Relaxed structures from a DFT study of gaseous InF3(NCMe); name: (acetonitrile)trifluoroindium

They can include metastable forms and fragments. An ion may have rearranged or come apart. Learned potentials proposed many of the starting structures.

The neutral form of InF3(NCMe) (2 C, 3 F, 3 H, 1 In and 1 N atoms, singlet), relaxed in ωB97X-D3(BJ):
10
pbc="F F F"
In -1.102 2.231 0.445
F 0.326 3.39 -0.188
F -1.348 2.065 2.367
F -2.669 2.027 -0.689
C 1.016 -2.056 -0.409
C 0.377 -0.774 -0.156
N -0.124 0.232 0.044
H 1.239 -2.54 0.542
H 1.941 -1.892 -0.964
H 0.343 -2.684 -0.993

The cation of InF3(NCMe) (2 C, 3 F, 3 H, 1 In and 1 N atoms, charge +1, doublet), relaxed in ωB97X-D3(BJ):
10
pbc="F F F"
In -1.262 1.741 0.998
F 0.147 2.485 2.274
F -1.144 1.132 2.941
F -2.63 2.564 -0.011
C 1.061 -1.681 -1.269
C 0.343 -0.627 -0.585
N -0.224 0.207 -0.042
H 2.129 -1.569 -1.071
H 0.868 -1.605 -2.341
H 0.712 -2.647 -0.894

The anion of InF3(NCMe) (2 C, 3 F, 3 H, 1 In and 1 N atoms, charge -1, doublet), relaxed in ωB97X-D3(BJ):
10
pbc="F F F"
In -1.354 2.044 0.983
F -1.678 0.28 1.922
F 0.66 2.249 1.038
F -1.737 1.627 -0.96
C 0.432 -0.66 -0.318
C 1.192 -1.784 -0.858
N 1.791 -2.669 -1.284
H 1.103 0.135 0.016
H -0.172 -0.976 0.535
H -0.237 -0.246 -1.075

The neutral form of InF2(NCMe) (2 C, 2 F, 3 H, 1 In and 1 N atoms, doublet), relaxed in ωB97X-D3(BJ):
9
pbc="F F F"
In 2.462 -0.666 0.026
F 3.051 1.162 -0.412
F 1.057 -1.239 -1.275
C -1.511 0.153 0
C -0.33 0.089 0.843
N 0.637 0.012 1.461
H -2.345 -0.353 0.486
H -1.769 1.194 -0.197
H -1.252 -0.354 -0.933

The cation of InF2(NCMe) (2 C, 2 F, 3 H, 1 In and 1 N atoms, charge +1, singlet), relaxed in ωB97X-D3(BJ):
9
pbc="F F F"
In 2.706 0.046 0.18
F 3.169 0.588 1.923
F 3.297 -0.497 -1.524
C -2.023 -0.032 -0.136
C -0.58 -0.003 -0.019
N 0.562 0.019 0.072
H -2.462 0.436 0.749
H -2.317 0.516 -1.034
H -2.351 -1.071 -0.211

The anion of InF2(NCMe) (2 C, 2 F, 3 H, 1 In and 1 N atoms, charge -1, singlet), relaxed in ωB97X-D3(BJ):
9
pbc="F F F"
In 1.991 0.911 -2.472
F 0.937 1.986 -1.016
F 1.266 -0.948 -1.831
C -0.639 -0.192 0.427
C -0.815 -0.594 1.818
N -0.966 -0.912 2.914
H -1.612 -0.174 -0.068
H -0.183 0.799 0.344
H 0.02 -0.876 -0.115
